Relaxed structures: amorphous SiO2/HfO2 with an oxide layer of 75% Ga and 25% Ho

Each slab has the added oxide between SiO2 below and HfO2 above. Learned potentials melted, quenched and relaxed it. DFT then relaxed only its middle, for up to 12 steps.

A slab (Ga6Hf24Ho2O108Si24), relaxed in r2SCAN:
164
Lattice="10.5 0 0 0 10.5 0 0 0 29" pbc="T T F"
O 6.786 10.088 5.33
O 9.535 0.22 5.535
O 4.285 0.281 5.523
O 1.712 0.873 5.459
O 4.627 8.132 5.59
O 4.343 5.45 5.837
O 7.779 2.079 5.889
O 3.583 2.873 5.882
O 2.183 6.984 5.905
Si 5.308 9.598 5.941
Si 8.001 0.454 6.068
Si 3.167 1.306 6.091
O 9.868 6.897 6.214
Si 0.483 0.132 6.27
Si 3.774 6.914 6.301
O 8.024 4.979 6.481
O 0.832 9.074 6.543
Si 4.42 4.039 6.665
Si 0.841 7.464 6.693
Si 7.532 3.424 6.813
O 5.934 3.531 6.872
Si 8.569 6.41 7.104
O 7.524 7.674 7.346
O 5.565 9.463 7.538
O 7.997 10.326 7.597
O 0.487 0.898 7.717
O 3.092 1.121 7.696
O 3.866 6.94 7.946
Si 7.041 9.083 8.099
O 8.294 2.97 8.165
O 3.903 4.361 8.179
O 1.005 6.893 8.217
O 9.058 6.115 8.614
Si 1.804 0.98 8.662
O 0.532 4.515 9.02
Si 3.947 5.738 9.052
Si 0.06 6.039 9.225
O 1.609 2.282 9.548
O 5.444 6.072 9.738
O 6.834 8.621 9.7
O 2.21 10.327 9.708
Si 8.188 2.946 9.77
O 4.318 1.474 10.197
Si 0.676 3.388 10.163
O 2.878 5.688 10.214
O 9.64 2.8 10.354
O 6.791 2.984 10.42
Si 6.504 6.928 10.57
O 4.468 9.496 10.708
Si 3.399 0.253 10.786
O 10.39 6.357 10.791
O 7.822 6.158 10.884
Si 5.965 9.321 11.158
Ga 5.215 2.449 11.383
O 1.397 3.959 11.47
Si 2.734 4.866 11.631
O 6.804 0.062 11.674
O 6.056 7.839 11.818
O 4.081 3.957 11.879
Si 9.166 6.09 11.887
O 2.872 0.618 12.221
O 9.053 4.564 12.352
O 8.411 1.95 12.566
O 2.664 5.869 12.823
Si 7.912 0.458 12.947
O 9.197 7.247 12.942
O 8.953 9.724 12.898
O 5.315 2.107 13.172
O 2.69 8.481 13.158
Si 8.955 3.289 13.44
O 10.441 2.968 13.848
Ga 4.282 3.496 13.811
Ga 2.663 10.195 13.813
Si 2.375 7.097 13.878
Si 8.94 8.484 14.016
O 7.204 0.358 14.343
O 0.853 6.99 14.377
O 7.896 3.662 14.569
Ga 5.543 0.902 14.75
O 4.292 10.114 14.735
O 1.434 0.53 14.815
O 7.638 8.012 14.826
O 2.838 3.275 14.852
O 5.04 4.658 14.932
O 3.261 6.743 15.22
Ga 1.03 3.045 15.263
O 9.793 9.029 15.322
O 1.183 4.812 16.037
O 5.688 2.079 16.091
Hf 6.649 4.01 16.114
Hf 3.324 4.8 16.341
Hf 1.016 6.882 16.374
Ho 4.252 8.706 16.533
O 1.859 8.798 16.477
Hf 0.561 10.358 16.463
O 0.464 2.071 16.706
O 7.132 5.856 16.761
Hf 8.066 8.435 16.787
O 6.411 9.484 16.901
O 9.834 7.166 17.398
O 4.984 4.482 17.529
O 2.542 6.34 17.616
O 9.075 10.129 17.598
O 7.487 3.087 17.743
O 2.602 3.469 17.822
O 4.085 10.377 17.827
Ho 6.266 1.03 17.989
Ga 0.816 3.184 18.245
O 4.873 7.436 18.299
O 1.081 10.474 18.489
Hf 6.232 5.996 18.552
O 10.103 4.612 18.798
O 7.634 7.59 18.752
O 10.232 2.069 19.316
Hf 2.942 0.048 19.354
O 4.931 1.879 19.368
Hf 8.608 3.287 19.386
Hf 9.35 6.746 19.358
Hf 9.711 0.025 19.472
Hf 3.827 3.476 19.466
Hf 3.328 6.73 19.466
O 7.811 1.356 19.797
O 9.971 8.556 19.829
O 7.726 5.186 19.854
O 4.853 5.28 19.876
O 2.566 8.59 19.915
O 2.362 1.859 19.972
O 2.284 5.088 19.99
O 3.568 3.384 21.555
O 8.819 3.38 21.551
O 3.569 6.883 21.553
O 8.818 6.879 21.552
O 3.568 10.382 21.554
O 8.818 10.379 21.552
O 6.291 3.38 21.749
O 1.041 6.882 21.748
O 6.289 6.88 21.747
O 1.04 10.382 21.749
O 6.289 10.38 21.747
O 1.04 3.38 21.75
Hf 2.153 1.632 22.038
Hf 7.403 1.63 22.034
Hf 2.153 5.133 22.038
Hf 7.404 5.13 22.034
Hf 2.154 8.632 22.037
Hf 7.403 8.631 22.034
Hf 4.818 3.38 23.139
Hf 10.066 3.38 23.137
Hf 4.817 6.88 23.138
Hf 10.066 6.879 23.137
Hf 4.817 10.379 23.139
Hf 10.067 10.379 23.138
O 3.519 1.633 23.512
O 8.769 1.633 23.509
O 3.519 5.137 23.513
O 8.769 5.132 23.51
O 3.52 8.633 23.513
O 8.769 8.631 23.509
O 0.711 1.63 23.561
O 5.962 1.63 23.56
O 0.71 5.13 23.56
O 5.962 5.129 23.559
O 0.711 8.631 23.561
O 5.962 8.629 23.557

A slab (Ga6Hf24Ho2O108Si24), relaxed in r2SCAN:
164
Lattice="10.5 0 0 0 10.5 0 0 0 29" pbc="T T F"
O 7.659 10.104 5.445
O 9.969 1.146 5.542
O 10.209 9.089 5.455
O 5.078 9.391 5.52
O 5.818 1.536 5.56
O 4.571 6.675 5.636
O 2.568 8.235 5.655
O 1.618 2.688 5.805
Si 6.171 0 6.021
O 4.926 4.071 6.006
O 2.42 5.132 6.046
Si 9.177 10.267 5.975
Si 4.148 8.184 6.109
O 7.561 3.459 6.194
Si 1.2 8.951 6.169
O 1.77 10.483 6.181
Si 0.911 1.338 6.311
Si 6.017 2.934 6.399
Si 4.015 5.354 6.424
Si 1.333 4.062 6.64
O 10.188 4.301 6.646
Si 8.727 3.839 7.284
O 0.701 8.116 7.473
O 9.097 10.41 7.615
O 6.209 0.022 7.651
O 4.386 8.223 7.732
O 0.667 1.459 7.911
O 5.759 2.565 7.97
O 4.184 5.686 8.033
O 8.077 5.046 8.145
O 1.819 3.884 8.161
O 8.884 2.545 8.257
Si 9.695 1.157 8.501
Si 5.887 1.155 8.761
Si 4.749 7.035 8.792
O 1.752 6.372 9.009
O 6.361 6.863 9.002
Si 0.97 7.788 9.008
O 4.311 0.928 9.191
Si 7.079 5.418 9.379
Si 1.993 4.833 9.452
O 1.971 8.822 9.809
O 6.956 0.924 9.937
O 5.909 4.399 9.854
O 10.072 7.755 9.854
O 9.596 0.844 10.068
O 3.335 4.449 10.231
O 4.167 7.495 10.232
O 0.81 4.651 10.552
O 8.078 5.361 10.639
Si 3.773 1.103 10.716
Si 8.215 0.487 10.871
Si 4.729 3.967 10.895
Si 3.214 8.655 10.876
O 8.334 9.37 11.11
O 2.261 1.549 11.193
O 4.74 2.353 11.171
O 3.951 10.054 11.226
Si 9.496 8.273 11.294
Si 8.557 5.512 12.142
Si 0.836 4.714 12.152
O 8.955 7.072 12.244
O 0.275 8.743 12.179
O 8.066 1.232 12.269
O 4.883 4.689 12.306
O 2.74 8.122 12.348
O 9.783 4.519 12.551
Si 2.02 2.035 12.765
O 1.897 3.692 12.773
O 1.234 6.141 12.903
Si 1.304 7.807 12.997
O 7.49 5.217 13.301
O 0.623 1.62 13.489
O 3.307 1.566 13.555
Ga 5.867 4.216 13.716
Hf 7.585 0.841 14.148
O 6.031 2.51 14.289
O 9.088 9.982 14.53
O 5.964 10.397 14.466
O 1.043 7.96 14.602
Ga 4.668 1.187 14.679
O 5.71 5.698 14.864
Ga 7.571 5.94 15.097
Hf 10.47 2.153 15.288
Ho 1.719 5.713 15.376
O 8.534 1.709 15.737
O 0.759 3.855 15.656
Hf 10.396 9.303 15.743
O 8.109 4.395 15.835
O 8.369 7.308 15.951
O 0.729 0.587 16.239
O 3.816 0.807 16.227
O 3.303 7.172 16.194
O 3.437 4.549 16.276
Ga 4.678 5.986 16.311
O 9.307 9.242 17.44
O 6.226 5.948 17.485
O 1.398 9.027 17.507
O 1.242 5.914 17.574
Hf 2.8 0.32 17.732
Hf 7.845 3.979 17.682
Ho 8 0.71 17.81
O 6.556 2.406 17.781
O 6.746 9.315 17.755
Ga 2.631 7.57 17.944
Hf 7.932 7.624 17.904
O 1.974 2.298 18
O 9.41 2.816 18.093
Hf 2.682 4.201 18.089
O 8.829 5.651 18.362
O 3.775 8.984 18.396
O 3.599 6.102 18.706
O 4.33 0.809 19.027
O 4.335 3.765 19.116
Hf 0.135 9.319 19.18
O 9.575 0.545 19.302
Hf 0.368 2.135 19.259
Ga 5.49 2.251 19.323
Hf 5.427 5.633 19.335
Hf 0.076 6.016 19.255
Hf 5.464 9.533 19.254
O 9.373 7.746 19.432
O 6.461 7.52 19.647
O 1.546 0.404 19.667
O 1.161 4.161 19.657
O 6.822 4.173 19.711
O 1.44 7.58 19.692
O 6.748 0.619 19.756
O 0.27 2.324 21.359
O 5.52 2.326 21.363
O 0.275 5.827 21.361
O 5.523 5.824 21.362
O 0.273 9.328 21.362
O 5.523 9.327 21.363
O 2.798 2.326 21.561
O 8.049 2.325 21.558
O 2.802 5.824 21.559
O 8.051 5.825 21.556
O 2.801 9.326 21.559
O 8.05 9.325 21.566
Hf 1.687 0.574 21.844
Hf 6.938 0.575 21.848
Hf 1.688 4.075 21.846
Hf 6.937 4.075 21.845
Hf 1.69 7.575 21.845
Hf 6.939 7.575 21.847
Hf 4.273 2.325 22.95
Hf 9.524 2.324 22.946
Hf 4.275 5.823 22.949
Hf 9.524 5.824 22.947
Hf 4.275 9.325 22.948
Hf 9.527 9.324 22.95
O 0.323 0.576 23.319
O 5.571 0.577 23.321
O 0.32 4.075 23.316
O 5.571 4.074 23.319
O 0.322 7.576 23.317
O 5.572 7.573 23.319
O 3.13 0.576 23.372
O 8.381 0.577 23.374
O 3.128 4.076 23.374
O 8.379 4.075 23.369
O 3.131 7.576 23.371
O 8.381 7.572 23.373

A slab (Ga6Hf24Ho2O108Si24), relaxed in r2SCAN:
164
Lattice="10.5 0 0 0 10.5 0 0 0 29" pbc="T T F"
O 7.376 3.233 5.092
O 6.539 0.26 5.5
Si 7.037 1.801 5.877
O 9.09 5.178 5.992
O 6.461 5.6 6.046
Si 7.638 4.477 6.133
O 8.537 1.467 6.405
O 4.227 7.091 6.506
O 10.352 9.984 6.462
O 5.668 2.308 6.617
O 6.605 8.215 6.565
O 0.634 2.072 6.685
O 10.481 7.232 6.72
Si 6.073 9.755 6.717
Si 5.798 6.813 6.875
O 4.453 9.65 6.854
Si 9.944 0.983 6.992
O 2.06 8.692 6.987
O 3.15 3.108 7.082
O 0.946 4.693 7.094
Si 10.15 5.696 7.118
Si 0.469 8.68 7.238
Si 3.575 8.362 7.324
Si 1.544 3.213 7.423
O 7.687 3.846 7.631
Si 4.573 2.698 7.743
O 6.627 10.364 8.133
O 5.784 6.479 8.482
O 9.738 0.863 8.592
O 9.519 5.755 8.611
O 4.537 1.378 8.699
O 5.279 3.87 8.658
O 0.088 8.867 8.819
O 3.736 7.984 8.913
O 1.504 2.949 9.011
Si 6.876 3.673 9.015
Si 5.978 0.838 9.264
O 6.949 2.122 9.576
Si 10.381 10.285 9.609
Si 5.294 7.339 9.714
Si 8.314 6.212 9.805
O 7.517 4.775 10.019
O 1.255 0.501 10.139
O 7.118 7.417 10.073
Si 1.516 2.109 10.42
O 5.689 10.336 10.485
O 9.301 9.993 10.767
O 9.385 6.577 10.973
O 4.679 6.805 11.066
O 2.927 2.382 11.165
O 0.331 2.499 11.495
O 4.719 4.296 11.778
Si 5.71 0.167 12.063
Si 4.071 2.876 12.209
O 5.181 1.677 12.279
Si 8.748 10.039 12.271
Si 4.613 5.829 12.394
Si 9.681 7.13 12.438
O 7.256 0.078 12.523
O 8.764 8.466 12.793
O 4.907 9.467 12.781
O 0.687 7.396 12.861
Si 10.48 2.019 13.024
O 9.631 0.623 13.076
O 3.185 6.037 13.13
O 5.836 6.17 13.387
O 9.078 5.965 13.475
O 3.54 3.118 13.71
O 9.575 3.24 13.704
O 1.289 1.727 13.878
Si 9.866 4.736 14.319
O 0.929 5.029 14.428
Hf 1.876 6.889 14.374
Si 4.705 9.314 14.401
Ho 7.292 7.074 14.632
O 3.928 0.132 14.82
Ga 2.154 0.466 14.817
O 3.816 7.976 14.785
O 1.377 9.286 14.916
O 6.174 9.04 15.063
Hf 3.324 3.58 15.538
O 8.641 8.498 15.604
O 9.002 4.844 15.712
Ga 10.419 8.991 15.986
Ga 7.713 10.057 15.98
O 5.124 3.518 16.097
O 3.002 5.658 16.053
O 0.337 7.089 16.12
O 6.659 1.083 16.192
Ho 7.258 3.236 16.195
Ga 4.431 6.893 16.157
O 9.562 0.214 16.302
O 2.615 1.778 16.272
O 6.159 6.423 16.419
Hf 9.815 5.921 17.52
O 3.736 7.684 17.671
O 8.426 2.301 17.767
O 0.988 4.609 17.828
O 0.999 9.767 17.837
O 7.688 4.733 17.888
Hf 2.55 0.748 18.022
Ga 6.084 0.718 17.983
O 7.624 10.04 18.008
O 4.439 10.361 17.992
O 0.797 1.825 18.173
Hf 9.635 0.75 18.277
O 4.458 5.115 18.294
Ga 6.254 5.872 18.274
Hf 2.545 6.05 18.378
O 8.604 7.259 18.397
O 0.68 6.948 18.692
O 6.041 2.301 18.972
O 3.009 2.286 19.19
O 6.042 7.457 19.231
Hf 4.384 8.732 19.388
Hf 0.817 3.37 19.467
Hf 8.008 3.395 19.469
Hf 4.507 3.559 19.544
Hf 7.73 8.644 19.485
Hf 1.064 8.659 19.549
O 9.663 4.682 19.794
O 9.65 9.708 19.846
O 9.591 2.112 19.946
O 2.781 7.475 19.884
O 2.631 10.035 19.896
O 2.558 4.685 19.974
O 6.276 4.67 20.031
O 6.085 9.905 20.011
O 0.905 3.531 21.616
O 4.399 3.531 21.615
O 7.902 3.536 21.61
O 0.9 8.782 21.613
O 4.408 8.783 21.611
O 7.899 8.784 21.613
O 0.901 0.807 21.813
O 4.405 0.807 21.806
O 7.903 0.812 21.797
O 0.905 6.056 21.808
O 4.402 6.059 21.804
O 7.902 6.059 21.806
Hf 2.653 4.942 22.1
Hf 6.151 4.944 22.095
Hf 9.652 4.945 22.096
Hf 2.652 10.194 22.096
Hf 6.154 10.191 22.095
Hf 9.65 10.194 22.096
Hf 0.902 2.28 23.2
Hf 4.404 2.276 23.197
Hf 7.902 2.278 23.192
Hf 0.902 7.528 23.196
Hf 4.404 7.528 23.195
Hf 7.901 7.529 23.197
O 2.654 1.129 23.623
O 6.157 1.127 23.62
O 9.647 1.13 23.623
O 2.652 3.57 23.574
O 6.151 3.569 23.566
O 9.651 3.572 23.567
O 2.654 6.38 23.624
O 6.151 6.378 23.623
O 9.652 6.38 23.622
O 2.652 8.821 23.565
O 6.152 8.82 23.571
O 9.647 8.821 23.568

A slab (Ga6Hf24Ho2O108Si24), relaxed in r2SCAN:
164
Lattice="10.5 0 0 0 10.5 0 0 0 29" pbc="T T F"
O 6.931 1.698 5.292
O 6.355 4.455 5.522
O 7.755 9.486 5.516
O 8.863 3.273 5.641
O 6.727 7.056 5.792
Si 7.271 3.165 5.936
O 9.401 7.14 5.879
Si 6.895 0.259 6.094
O 0.881 2.665 6.129
O 5.298 10.439 6.096
O 4.234 6.1 6.207
Si 8.002 7.991 6.178
Si 5.842 5.8 6.337
O 1.516 6.285 6.345
O 3.029 1.208 6.714
O 3.01 3.944 6.737
Si 10.006 3.238 6.779
Si 2.876 5.554 6.93
Si 10.464 6.344 6.886
Si 2.219 2.569 7.048
O 10.113 4.796 7.224
Si 4.367 0.51 7.3
O 7.133 3.147 7.549
O 7.339 0.576 7.653
O 8.03 8.326 7.763
O 6.109 5.636 7.924
O 9.803 2.257 8.097
O 5.075 1.674 8.202
O 10.271 7.116 8.309
O 4.183 9.731 8.262
Si 6.678 1.872 8.42
O 2.779 5.827 8.53
O 1.797 2.549 8.628
Si 8.895 7.682 8.968
O 5.827 7.951 9.216
Si 6.415 6.448 9.29
Si 0.365 2.49 9.376
O 8.015 6.451 9.537
Si 4.522 8.826 9.564
O 3.315 7.831 9.921
O 7.061 1.849 9.958
O 10.345 3.889 10.047
Si 2.635 6.383 10.033
O 9.025 8.846 10.049
O 0.645 1.49 10.627
O 5.772 5.731 10.559
O 1.172 6.673 10.648
O 3.308 5.27 11.028
O 4.719 9.617 10.984
O 7.86 4 11.101
Si 6.826 2.773 11.247
O 5.255 3.276 11.264
Si 9.437 4.263 11.324
Si 4.801 4.872 11.485
Si 8.848 9.161 11.639
O 2.282 10.178 11.66
O 8.922 0.236 11.871
Si 1.605 1.131 11.916
O 9.616 5.756 11.876
Si 0.283 6.866 11.979
O 10.14 8.318 12.224
O 7.482 8.535 12.246
Si 3.66 9.537 12.237
O 2.784 2.12 12.34
O 7.017 1.979 12.635
O 9.878 3.283 12.556
O 3.232 8.05 12.755
O 5.091 5.041 13.045
Ga 8.903 1.573 13.073
O 0.573 0.883 13.219
O 1.163 6.558 13.314
Ho 4.654 1.959 13.382
O 4.333 10.254 13.549
Si 2.16 7.683 13.928
Ga 6.981 8.212 13.915
Ga 10.358 3.806 14.335
O 1.367 9.038 14.32
O 5.341 7.388 14.45
Si 0.432 10.336 14.509
O 7.747 6.671 14.614
O 9.349 9.978 14.622
O 9.092 2.457 14.724
O 1.643 3.718 14.656
Hf 5.87 5.432 14.839
O 5.957 3.239 14.869
O 2.897 7.112 15.237
O 6.633 9.558 15.216
O 3.655 1.899 15.401
O 10.233 5.222 15.553
Ga 1.866 2.164 15.727
Hf 4.588 8.81 15.67
O 0.884 0.68 15.791
O 4.204 4.909 15.985
Ga 8.265 9.823 16.114
Ho 7.678 2.769 16.348
Ga 4.676 3.13 16.262
Hf 2.156 5.272 16.334
Hf 8.745 6.233 16.337
O 7.225 4.971 16.39
O 3.082 9.485 16.814
O 8.755 8.241 16.993
O 8.324 0.818 17.131
O 1.613 3.375 17.106
O 5.451 8.169 17.297
O 1.37 6.716 17.429
O 5.707 2.341 17.51
O 8.967 3.207 18.041
O 1.982 1.168 18.355
O 2.999 4.888 18.386
O 8.995 6.052 18.407
Hf 2.415 9.867 18.556
Hf 9.137 8.128 19.029
O 9.914 9.965 18.969
Hf 8.942 1.19 19.063
Hf 1.993 3.063 19.067
O 6.797 10.329 19.093
Hf 5.564 8.688 19.176
O 4.237 10.307 19.207
Hf 5.532 1.445 19.299
Hf 2.053 6.396 19.261
Hf 9.337 4.412 19.524
O 0.721 4.784 19.575
O 3.599 7.791 19.652
O 7.334 2.347 19.845
O 0.044 2.4 19.81
O 3.827 2.521 19.802
O 0.418 7.632 19.807
O 7.29 7.793 19.792
O 2.032 1.007 21.436
O 5.535 1.008 21.435
O 9.03 1.001 21.433
O 2.027 6.256 21.434
O 5.533 6.258 21.431
O 9.036 6.251 21.432
O 2.033 3.532 21.624
O 5.532 3.534 21.622
O 9.032 3.527 21.628
O 2.033 8.782 21.625
O 5.532 8.784 21.623
O 9.034 8.778 21.625
Hf 0.283 2.413 21.917
Hf 3.782 2.417 21.917
Hf 7.281 2.414 21.918
Hf 0.282 7.662 21.918
Hf 3.781 7.668 21.914
Hf 7.282 7.665 21.913
Hf 2.032 5 23.016
Hf 5.533 5.001 23.013
Hf 9.033 4.999 23.016
Hf 2.033 10.249 23.017
Hf 9.033 10.247 23.016
Hf 5.533 10.25 23.016
O 0.28 1.039 23.388
O 3.783 1.042 23.387
O 7.283 1.041 23.392
O 0.284 3.848 23.443
O 3.783 3.851 23.442
O 7.279 3.851 23.443
O 0.28 6.289 23.393
O 3.781 6.292 23.384
O 7.282 6.292 23.384
O 0.283 9.098 23.444
O 3.784 9.1 23.444
O 7.281 9.099 23.439

A slab (Ga6Hf24Ho2O108Si24), relaxed in r2SCAN:
164
Lattice="10.5 0 0 0 10.5 0 0 0 29" pbc="T T F"
O 0.493 5.216 5.326
O 2.573 7.153 5.514
O 10.473 7.84 5.769
O 10.097 2.412 5.929
Si 1.056 6.641 5.951
O 5.292 7.533 6.033
O 3.752 9.564 6.066
O 7.954 8.522 6.179
Si 0.107 3.94 6.318
O 7.368 5.939 6.393
Si 3.743 7.962 6.366
O 5.491 1.182 6.532
Si 6.806 7.455 6.649
Si 9.496 8.738 6.721
O 10.063 10.273 6.656
O 2.925 1.389 6.805
Si 4.159 0.345 6.958
Si 9.605 1.288 7.037
O 1.523 3.655 7.022
O 8.011 1.134 7.066
O 6.892 3.44 7.186
O 9.396 4.462 7.255
Si 7.82 4.749 7.419
Si 6.64 1.864 7.463
O 1.114 6.364 7.543
Si 2.595 2.684 7.695
O 3.295 7.754 7.93
O 3.906 3.559 8.014
O 6.683 7.696 8.261
O 9.544 8.254 8.282
O 10.08 1.79 8.531
O 5.128 5.672 8.482
O 4.412 10.347 8.494
Si 2.109 6.927 8.675
O 7.615 5.301 8.937
O 6.284 1.548 9.029
O 2.072 2.208 9.131
Si 4.027 4.717 9.135
Si 6.416 6.373 9.145
O 0.927 10.22 9.203
O 2.706 5.614 9.379
Si 0.771 1.312 9.472
Si 0.067 8.853 9.46
Si 5.26 0.458 9.733
O 1.231 7.759 9.736
O 6.093 9.879 10.632
O 4.377 4.241 10.667
O 6.497 6.729 10.715
O 9.676 9.174 10.745
O 4.154 0.976 10.804
O 0.24 1.775 10.883
O 2.022 3.6 11.632
Si 0.533 3.002 11.896
O 9.97 4.209 12.024
Si 3.538 3.944 12.061
Si 7.121 6.918 12.201
Si 6.376 9.714 12.234
Si 9.248 9.146 12.292
Si 4.026 1.053 12.429
O 8.718 7.536 12.415
O 7.932 10.079 12.49
O 4.255 2.631 12.737
O 6.203 8.17 12.736
O 7.439 5.518 12.914
O 5.396 0.267 13.049
O 2.757 0.41 13.127
O 0.521 2.075 13.214
O 3.557 5.115 13.201
O 10.38 9.502 13.347
Hf 9.693 5.7 13.44
O 1.099 5.941 13.463
Ga 1.154 0.215 14.036
Ho 7.31 3.628 14.257
Si 2.334 5.312 14.33
O 9.493 4.133 14.686
Ga 0.433 3.013 14.796
O 2.039 3.797 14.879
O 7.725 1.609 15.061
O 5.506 3.21 15.29
O 9.627 6.818 15.313
O 0.38 1.304 15.452
O 1.507 9.458 15.486
Ho 5.628 0.908 15.643
O 2.462 6.23 15.638
O 5.133 6.703 15.593
O 7.3 5.216 15.688
O 6.692 9.195 15.762
Ga 9.154 0.813 15.864
Ga 0.033 8.371 15.854
O 4.274 9.411 15.893
Si 5.396 8.203 16.074
Ga 5.439 4.883 16.209
O 9.176 9.559 16.351
Ga 8.562 6.016 16.719
O 3.914 1.174 17.162
Hf 2.745 9.771 17.224
O 3.817 4.528 17.365
O 9.234 1.574 17.542
O 0.788 7.782 17.481
Hf 2.331 6.109 17.635
O 6.605 0.882 17.665
O 1.259 4.26 17.691
O 5.874 8.005 17.674
O 6.288 4.193 17.801
O 3.295 7.885 17.758
Hf 7.546 9.254 17.787
O 1.473 0.864 17.857
Hf 2.555 2.631 17.921
O 8.964 4.58 17.881
O 8.578 7.436 17.991
Hf 7.744 2.811 18.249
O 3.82 9.837 19.101
O 9.053 9.769 19.092
Hf 5.105 0.87 19.166
Hf 10.37 0.888 19.175
Hf 10.422 4.261 19.229
Hf 10.26 8.059 19.201
Hf 4.968 4.535 19.261
Hf 4.706 7.84 19.308
O 3.869 2.642 19.361
O 3.563 6.054 19.372
O 1.173 2.631 19.642
O 0.72 6.164 19.562
O 6.332 9.612 19.639
O 6.38 2.583 19.738
O 9.116 2.686 19.689
O 0.983 9.595 19.703
O 6.093 6.204 19.75
O 5.119 0.895 21.347
O 10.37 0.893 21.343
O 5.119 4.399 21.35
O 10.371 4.394 21.339
O 10.368 7.893 21.34
O 5.118 7.895 21.35
O 2.399 0.892 21.547
O 7.649 0.892 21.534
O 2.4 4.391 21.544
O 7.649 4.392 21.535
O 2.399 7.894 21.545
O 7.646 7.89 21.541
Hf 1.286 2.641 21.829
Hf 6.534 2.641 21.825
Hf 1.287 6.142 21.825
Hf 6.532 6.139 21.833
Hf 1.285 9.641 21.828
Hf 6.534 9.642 21.827
Hf 3.873 0.892 22.935
Hf 9.12 0.89 22.925
Hf 3.872 4.392 22.936
Hf 9.122 4.389 22.924
Hf 3.872 7.892 22.937
Hf 9.123 7.888 22.926
O 5.169 2.645 23.302
O 7.976 2.639 23.348
O 10.417 2.644 23.299
O 5.169 6.143 23.311
O 10.418 6.139 23.297
O 5.171 9.644 23.306
O 7.977 9.643 23.349
O 10.418 9.638 23.3
O 2.726 2.642 23.361
O 2.726 6.143 23.356
O 7.977 6.138 23.354
O 2.728 9.643 23.36

A slab (Ga6Hf24Ho2O108Si24), relaxed in r2SCAN:
164
Lattice="10.5 0 0 0 10.5 0 0 0 29" pbc="T T F"
O 1.396 0.926 5.447
O 4.021 1.155 5.489
O 2.792 8.955 5.494
O 6.609 2.054 5.642
O 0.823 3.657 5.752
Si 2.76 0.124 5.907
O 9.337 1.757 5.894
O 4.261 6.503 5.944
O 4.731 3.863 6.017
Si 0.438 2.083 6.137
Si 5.057 2.26 6.175
O 1.676 6.366 6.341
Si 2.963 7.455 6.325
Si 7.914 2.068 6.647
O 9.622 5.495 6.554
Si 0.707 5.04 6.691
Si 5.08 5.308 6.742
O 6.716 5.609 6.755
Si 8.201 5.135 7.324
O 8.079 3.522 7.352
O 2.84 0.066 7.526
O 0.707 1.94 7.719
O 7.493 1.018 7.838
O 5.08 1.998 7.788
O 3.342 8.028 7.802
O 5.368 9.921 8.101
O 1.086 4.467 8.203
O 4.499 5.243 8.271
Si 3.788 9.513 8.295
Si 6.01 0.874 8.517
O 8.447 5.785 8.781
Si 0.792 3.009 8.922
Si 3.968 6.07 9.592
O 9.311 0.102 9.655
O 9.898 2.769 9.73
O 2.376 6.458 9.664
O 9.432 7.855 9.656
O 4.842 7.406 9.901
O 3.579 9.638 9.887
O 5.979 1.132 10.099
O 1.931 2.717 10.059
Si 8.703 6.461 10.189
Si 9.569 9.22 10.447
Si 9.421 1.473 10.559
O 0.746 9.206 10.818
O 4.198 5.174 10.913
O 7.328 6.721 10.914
Si 4.458 8.662 10.872
Ga 1.808 7.468 11.009
O 9.739 5.749 11.241
O 6.181 3.501 11.319
Si 6.531 1.925 11.403
O 8.12 1.857 11.358
Si 2.327 2.375 11.619
O 5.767 9.21 11.578
O 10.418 0.969 11.74
O 2.435 0.73 11.815
O 8.653 9.195 11.805
Si 4.811 4.106 11.907
O 3.273 8.223 11.926
O 3.815 2.853 11.97
Si 1.093 10.397 12.001
Ga 7.001 7.981 12.128
O 1.13 6.864 12.569
O 1.371 3.008 12.73
O 6.037 1.343 12.822
Si 10.161 6.178 12.78
O 0.829 9.535 13.328
O 5.019 4.716 13.42
O 9.159 7.294 13.4
O 6.155 7.187 13.524
Ga 9.349 9.138 13.624
O 7.629 4.914 13.841
O 10.336 4.974 13.86
Si 6.263 5.687 14.086
Ho 2.626 7.996 14.083
O 7.972 10.486 14.111
Si 6.493 0.653 14.205
Hf 0.722 3.137 14.612
O 2.812 6.049 14.657
O 5.373 10.082 14.672
O 0.414 1.239 15
Ga 8.875 4.867 15.142
O 2.84 10.36 15.117
O 9.78 9.324 15.376
O 6.644 1.699 15.462
O 9.376 3.153 15.549
Hf 3.935 4.896 15.631
O 5.815 5.556 15.638
Ga 1.073 10.14 15.661
O 2.23 3.57 15.822
Si 4.234 9.894 15.806
O 1.374 8.193 15.969
O 4.01 8.307 16.033
Ho 8.9 0.881 16.053
O 9.184 6.225 16.282
Hf 9.888 7.892 16.926
O 4.364 3.401 17.143
O 4.582 0.255 17.169
Ga 2.668 7.636 17.288
O 8.162 8.912 17.276
Hf 5.883 2.156 17.358
O 3.455 5.824 17.447
O 0.274 10.388 17.39
O 7.599 0.93 17.882
O 0.628 4.425 17.851
Hf 2.395 3.609 17.978
O 0.988 7.335 18.248
O 7.279 3.469 18.282
O 2.115 1.828 18.671
O 3.758 8.14 18.775
O 6.301 6.992 18.902
O 8.983 6.971 18.939
Hf 7.683 8.634 19.084
Hf 0.608 0.552 19.234
O 5.419 1.632 19.227
Hf 7.522 5.347 19.153
Hf 4.213 10.458 19.226
Hf 0.387 5.725 19.257
Hf 4.374 6.298 19.302
O 9.713 1.965 19.462
Hf 7.834 1.838 19.569
O 2.429 4.892 19.693
O 5.696 4.757 19.833
O 5.926 9.585 19.796
O 9.26 9.762 19.806
O 2.303 9.993 19.821
O 9.256 4.606 19.86
O 0.581 0.613 21.412
O 4.091 0.613 21.414
O 7.58 0.613 21.415
O 0.585 5.864 21.412
O 4.089 5.862 21.413
O 7.583 5.863 21.413
O 0.585 3.333 21.601
O 4.087 3.332 21.603
O 7.589 3.333 21.605
O 0.581 8.584 21.615
O 4.084 8.583 21.612
O 7.579 8.582 21.614
Hf 2.337 4.447 21.89
Hf 5.837 4.45 21.89
Hf 9.336 4.448 21.891
Hf 2.333 9.695 21.896
Hf 5.832 9.7 21.901
Hf 9.329 9.696 21.898
Hf 0.583 1.86 22.995
Hf 4.085 1.861 22.997
Hf 7.585 1.862 22.999
Hf 0.582 7.107 23.001
Hf 4.083 7.108 23.001
Hf 7.579 7.107 23.002
O 2.333 0.561 23.368
O 5.833 0.565 23.378
O 9.33 0.562 23.371
O 2.334 3.003 23.415
O 5.835 3.007 23.416
O 9.337 3.006 23.421
O 2.333 5.808 23.368
O 5.834 5.81 23.372
O 9.333 5.81 23.37
O 2.333 8.251 23.424
O 5.83 8.254 23.43
O 9.329 8.252 23.426
